Relaxed surfaces of ScNNb13 (P4/mmm)

Miller indices refer to the conventional cell with roughly a = 3.3 Å, c = 23.8 Å. A slab's termination, or an adsorbate's site, needn't be the most stable one. Unless it was free, the lattice is the bulk crystal's, which may come from another functional.

A (001) slab (1 N, 13 Nb and 1 Sc atoms), relaxed in r2SCAN with the first 8 atoms held:
15
Lattice="3.3046 0 0 0 3.3046 0 0 0 36.6415" pbc="T T F"
Nb 0 0 12.332
Nb 1.652 1.652 13.967
Nb 0 0 15.629
Nb 1.652 1.652 17.279
Nb 0 0 18.929
Nb 1.652 1.652 20.59
Nb 0 0 22.225
Nb 1.652 1.652 23.902
Nb 1.652 1.652 7.559
Nb 0 0 8.992
Nb 1.652 1.652 10.641
Nb 0 0 25.561
Nb 1.652 1.652 27.065
Sc 0 0 29.14
N 1.652 1.652 29.151

A (110) slab (5 N, 65 Nb and 5 Sc atoms), relaxed in r2SCAN:
75
Lattice="4.6735 0 0 0 23.8258 0 0 0 24.2469" pbc="T T F"
N 2.337 0 7.49
Nb 0 3.712 7.472
Nb 0 6.996 7.547
Nb 0 16.83 7.547
Nb 0 20.114 7.472
Sc 0 0 7.609
Nb 2.337 2.077 7.558
Nb 2.337 5.302 7.556
Nb 2.337 8.593 7.555
Nb 0 10.275 7.567
Nb 2.337 11.913 7.56
Nb 0 13.551 7.567
Nb 2.337 15.232 7.555
Nb 2.337 18.524 7.556
Nb 2.337 21.749 7.558
Nb 0 2.088 9.729
Nb 0 21.738 9.729
N 0 0 9.82
Sc 2.337 0 9.837
Nb 2.337 3.647 9.799
Nb 0 5.281 9.785
Nb 2.337 6.962 9.794
Nb 0 8.608 9.789
Nb 2.337 10.254 9.789
Nb 0 11.913 9.795
Nb 2.337 13.571 9.789
Nb 0 15.218 9.789
Nb 2.337 16.863 9.794
Nb 0 18.545 9.785
Nb 2.337 20.179 9.799
Sc 0 0 12.123
N 2.337 0 12.123
Nb 2.337 2.094 12.123
Nb 0 3.623 12.123
Nb 2.337 5.272 12.123
Nb 0 6.978 12.123
Nb 2.337 8.592 12.123
Nb 0 10.248 12.123
Nb 2.337 11.913 12.123
Nb 0 13.578 12.123
Nb 2.337 15.234 12.123
Nb 0 16.848 12.123
Nb 2.337 18.554 12.123
Nb 0 20.203 12.123
Nb 2.337 21.732 12.123
N 0 0 14.427
Sc 2.337 0 14.41
Nb 2.337 3.647 14.448
Nb 2.337 20.179 14.448
Nb 0 2.088 14.518
Nb 0 5.281 14.462
Nb 2.337 6.962 14.452
Nb 0 8.608 14.458
Nb 2.337 10.254 14.458
Nb 0 11.913 14.452
Nb 2.337 13.571 14.458
Nb 0 15.218 14.458
Nb 2.337 16.863 14.452
Nb 0 18.545 14.462
Nb 0 21.738 14.518
Sc 0 0 16.638
Nb 2.337 2.077 16.688
Nb 2.337 5.302 16.691
Nb 0 6.996 16.7
Nb 2.337 8.593 16.692
Nb 0 10.275 16.68
Nb 2.337 11.913 16.687
Nb 0 13.551 16.68
Nb 2.337 15.232 16.692
Nb 0 16.83 16.7
Nb 2.337 18.524 16.691
Nb 2.337 21.749 16.688
N 2.337 0 16.757
Nb 0 3.712 16.775
Nb 0 20.114 16.775

A (111) slab (5 N, 65 Nb and 5 Sc atoms), relaxed in r2SCAN with the first 28 atoms held:
75
Lattice="4.6735 0 0 2.3367 23.9401 0 0 0 26.3642" pbc="T T F"
Nb 2.337 19.866 11.066
Nb 4.673 21.41 11.218
Sc 2.337 23.484 11.421
N 4.673 23.484 11.421
Nb 2.337 1.618 11.625
Nb 4.673 3.162 11.776
Nb 2.337 4.809 11.938
Nb 4.673 6.477 12.101
Nb 2.337 8.104 12.261
Nb 4.673 9.758 12.423
Nb 2.337 11.4 12.584
Nb 4.673 13.042 12.745
Nb 2.337 14.695 12.907
Nb 4.673 16.323 13.067
Nb 2.337 17.991 13.23
Nb 4.673 19.638 13.392
Nb 2.337 21.182 13.543
N 2.337 23.256 13.747
Sc 4.673 23.256 13.747
Nb 4.673 1.39 13.95
Nb 2.337 2.934 14.102
Nb 4.673 4.58 14.263
Nb 2.337 6.249 14.427
Nb 4.673 7.876 14.586
Nb 2.337 9.53 14.748
Nb 4.673 11.172 14.91
Nb 2.337 12.814 15.071
Nb 4.673 14.467 15.233
Nb 2.337 8.673 7.75
Nb 4.673 7.065 7.788
Nb 4.673 10.204 7.894
Nb 2.337 11.918 8.069
Nb 4.673 13.496 8.224
Nb 2.337 15.173 8.366
Nb 4.673 16.784 8.512
Nb 2.337 18.444 8.676
Nb 4.673 20.071 8.764
Nb 2.337 21.635 8.962
N 2.337 23.711 9.125
Sc 4.673 23.702 9.238
Nb 4.673 1.827 9.323
Nb 2.337 3.4 9.432
Nb 4.673 4.989 9.666
Nb 2.337 6.667 9.692
Nb 4.673 8.343 10.005
Nb 2.337 9.986 10.13
Nb 4.673 11.63 10.266
Nb 2.337 13.305 10.427
Nb 4.673 14.938 10.586
Nb 2.337 16.568 10.74
Nb 4.673 18.249 10.894
Nb 2.337 16.098 15.386
Nb 4.673 17.769 15.56
Nb 2.337 19.394 15.696
Nb 4.673 20.945 15.934
Sc 2.337 23.041 16.017
N 4.673 23.029 16.035
Nb 2.337 1.17 16.274
Nb 4.673 2.712 16.367
Nb 2.337 4.373 16.642
Nb 4.673 6.061 16.71
Nb 2.337 7.658 16.856
Nb 4.673 9.327 16.997
Nb 2.337 10.93 17.13
Nb 4.673 12.583 17.27
Nb 2.337 14.26 17.452
Nb 4.673 15.843 17.624
Nb 2.337 17.537 17.773
Nb 4.673 19.105 18.014
Nb 2.337 20.744 18.068
Sc 4.673 22.834 18.227
N 2.337 22.804 18.338
Nb 4.673 0.944 18.499
Nb 4.673 4.026 18.609
Nb 2.337 2.448 18.678

A (107) slab (5 N, 65 Nb and 5 Sc atoms), relaxed in r2SCAN with the first 30 atoms held:
75
Lattice="3.3046 0 0 0 33.2081 0 0 0 25.8358" pbc="T T F"
Nb 1.652 25.958 10.74
Nb 0 23.694 10.845
Nb 1.652 16.678 10.942
Nb 0 19.002 10.896
Nb 1.652 21.356 10.878
Nb 0 9.665 11.043
Nb 1.652 12 11.006
Nb 0 14.335 10.97
Sc 0 28.604 11.006
Nb 1.652 2.644 11.135
Nb 0 4.998 11.117
Nb 1.652 7.322 11.071
Nb 0 0.307 11.168
Nb 1.652 31.251 11.273
N 1.652 27.453 12.192
Nb 1.652 23.656 13.111
Nb 1.652 19.054 13.249
Nb 0 21.392 13.216
Nb 0 12.033 13.341
Nb 1.652 14.376 13.313
Nb 0 16.7 13.267
Nb 1.652 5.02 13.442
Nb 0 7.363 13.413
Nb 1.652 9.698 13.377
Sc 0 26.302 13.377
Nb 1.652 0.342 13.506
Nb 0 2.696 13.488
Nb 0 31.213 13.539
Nb 1.652 28.949 13.644
N 1.652 25.151 14.563
N 1.652 31.949 7.975
Nb 1.652 28.156 8.434
Nb 0 21.297 8.627
Nb 1.652 23.631 8.626
Nb 0 26.01 8.558
Sc 0 30.867 8.589
Nb 1.652 14.294 8.739
Nb 0 16.643 8.709
Nb 1.652 18.972 8.675
Nb 1.652 0.402 8.844
Nb 0 7.313 8.844
Nb 1.652 9.647 8.814
Nb 0 11.983 8.774
Nb 0 2.822 8.869
Nb 1.652 5.008 8.857
N 1.652 29.637 9.851
Nb 1.652 21.383 15.485
Nb 0 14.374 15.621
Nb 1.652 16.721 15.574
Nb 0 19.051 15.624
Nb 1.652 7.391 15.741
Nb 0 9.721 15.707
Nb 1.652 12.05 15.664
Sc 0 24.055 15.744
Nb 1.652 2.724 15.812
Nb 0 5.054 15.782
Nb 0 0.394 15.859
Nb 0 28.919 15.922
Nb 1.652 31.239 15.886
Nb 1.652 26.637 16.028
N 1.652 22.947 16.924
Nb 1.652 18.864 17.781
Nb 1.652 9.751 17.948
Nb 0 12.068 17.9
Nb 1.652 14.386 17.865
Nb 0 16.67 17.864
Nb 0 2.768 18.048
Nb 1.652 5.089 18.019
Nb 0 7.424 17.968
Sc 0 21.796 17.953
Nb 1.652 0.42 18.074
Nb 1.652 28.984 18.131
Nb 0 31.307 18.14
Nb 0 26.517 18.172
Nb 1.652 24.375 18.392
